Relaxed crystal structures

Na3In(PO4)2 (P21/c), relaxed in r2SCAN:
{"group": "P2_1/c", "cell": {"a": 5.135, "b": 18.249, "c": 8.596, "beta": 124.58}, "sites": [["Na", "4e", 0.0527, 0.0493, 0.2938], ["Na", "4e", 0.3085, 0.6264, 0.0178], ["Na", "4e", 0.3979, 0.1929, 0.6983], ["In", "4e", 0.2036, 0.1278, 0.9869], ["P", "4e", 0.0834, 0.7137, 0.2815], ["P", "4e", 0.4862, 0.5364, 0.7158], ["O", "4e", 0.0188, 0.6714, 0.1119], ["O", "4e", 0.0814, 0.7018, 0.7518], ["O", "4e", 0.1769, 0.1944, 0.1852], ["O", "4e", 0.1801, 0.567, 0.5396], ["O", "4e", 0.2242, 0.0641, 0.7823], ["O", "4e", 0.4159, 0.6971, 0.4613], ["O", "4e", 0.4806, 0.0618, 0.6065], ["O", "4e", 0.4923, 0.049, 0.2123]]}

LiInP2O7 (P21), relaxed in r2SCAN:
{"group": "P2_1", "cell": {"a": 4.915, "b": 8.461, "c": 7.099, "beta": 109.65}, "sites": [["Li", "2a", 0.8119, 0.386, 0.8329], ["In", "2a", 0.2164, 0.2436, 0.2326], ["P", "2a", 0.7989, 0.4562, 0.4225], ["P", "2a", 0.596, 0.0629, 0.9685], ["O", "2a", 0.5951, 0.5796, 0.2637], ["O", "2a", 0.3914, 0.0609, 0.0883], ["O", "2a", 0.7897, 0.2085, 0.0066], ["O", "2a", 0.2336, 0.4093, 0.0049], ["O", "2a", 0.6342, 0.3039, 0.4195], ["O", "2a", 0.0684, 0.4301, 0.3701], ["O", "2a", 0.8619, 0.538, 0.6235]]}

In2P2O7 (P21/c), relaxed in r2SCAN:
{"group": "P2_1/c", "cell": {"a": 7.539, "b": 10.484, "c": 8.503, "beta": 106.08}, "sites": [["In", "4e", 0.1678, 0.6802, 0.0633], ["In", "4e", 0.2385, 0.4004, 0.7594], ["P", "4e", 0.4378, 0.3628, 0.1902], ["P", "4e", 0.1325, 0.4027, 0.3265], ["O", "4e", 0.1357, 0.4089, 0.5028], ["O", "4e", 0.0743, 0.271, 0.2517], ["O", "4e", 1.0113, 0.5054, 0.221], ["O", "4e", 0.3144, 0.3931, 0.0213], ["O", "4e", 0.6289, 0.4212, 0.23], ["O", "4e", 0.4553, 0.2211, 0.2322], ["O", "4e", 0.3387, 0.4296, 0.3158]]}

MgInP3O9 (P-6c2), relaxed in r2SCAN:
{"group": "P-6c2", "cell": {"a": 6.693, "c": 9.837}, "sites": [["In", "2e", "2/3", "1/3", 0], ["Mg", "2c", "1/3", "2/3", 0], ["P", "6k", 0.0633, 0.2831, 0.25], ["O", "6k", 0.2377, 0.1848, 0.25], ["O", "12l", 0.0855, 0.4067, 0.1203]]}

In2Sb(PO4)3 (P63), relaxed in r2SCAN:
{"group": "P6_3", "cell": {"a": 8.468, "c": 7.848}, "sites": [["Sb", "2a", 0, 0, 0.37], ["In", "2b", "1/3", "2/3", 0.0109], ["In", "2b", "1/3", "2/3", 0.4199], ["P", "6c", 0.3646, 0.3292, 0.2145], ["O", "6c", 0.1521, 0.2069, 0.2143], ["O", "6c", 0.4025, 0.5286, 0.2151], ["O", "6c", 0.4329, 0.2899, 0.0502], ["O", "6c", 0.4337, 0.2856, 0.3763]]}

InBP2O8 (I-4), relaxed in r2SCAN:
{"group": "I-4", "cell": {"a": 6.883, "c": 13.412}, "sites": [["In", "2a", 0, 0, 0], ["In", "2c", 0, 0.5, 0.25], ["B", "2b", 0, 0, 0.5], ["B", "2d", 0, 0.5, 0.75], ["P", "8g", 0.3025, 0.2293, 0.1201], ["O", "8g", 0.2724, 0.0569, 0.0505], ["O", "8g", 0.3486, 0.4186, 0.064], ["O", "8g", 0.1105, 0.2665, 0.1758], ["O", "8g", 0.4716, 0.1787, 0.191]]}

In2AsP3O12 (P63), relaxed in r2SCAN:
{"group": "P6_3", "cell": {"a": 8.398, "c": 7.81}, "sites": [["As", "2a", 0, 0, 0.339], ["In", "2b", "1/3", "2/3", 0.0074], ["In", "2b", "1/3", "2/3", 0.4179], ["P", "6c", 0.3596, 0.3221, 0.2122], ["O", "6c", 0.1434, 0.1985, 0.2099], ["O", "6c", 0.3953, 0.5219, 0.2125], ["O", "6c", 0.4291, 0.2831, 0.0478], ["O", "6c", 0.4286, 0.2789, 0.3749]]}

In2AsP3O12 (P63), relaxed in PBE0:
{"group": "P6_3", "cell": {"a": 8.483, "c": 7.817}, "sites": [["As", "2a", 0, 0, 0.339], ["In", "2b", "1/3", "2/3", 0.0106], ["In", "2b", "1/3", "2/3", 0.422], ["P", "6c", 0.3614, 0.3243, 0.2158], ["O", "6c", 0.1492, 0.1931, 0.2115], ["O", "6c", 0.3862, 0.5177, 0.2163], ["O", "6c", 0.4352, 0.2918, 0.0523], ["O", "6c", 0.4339, 0.2872, 0.3781]]}
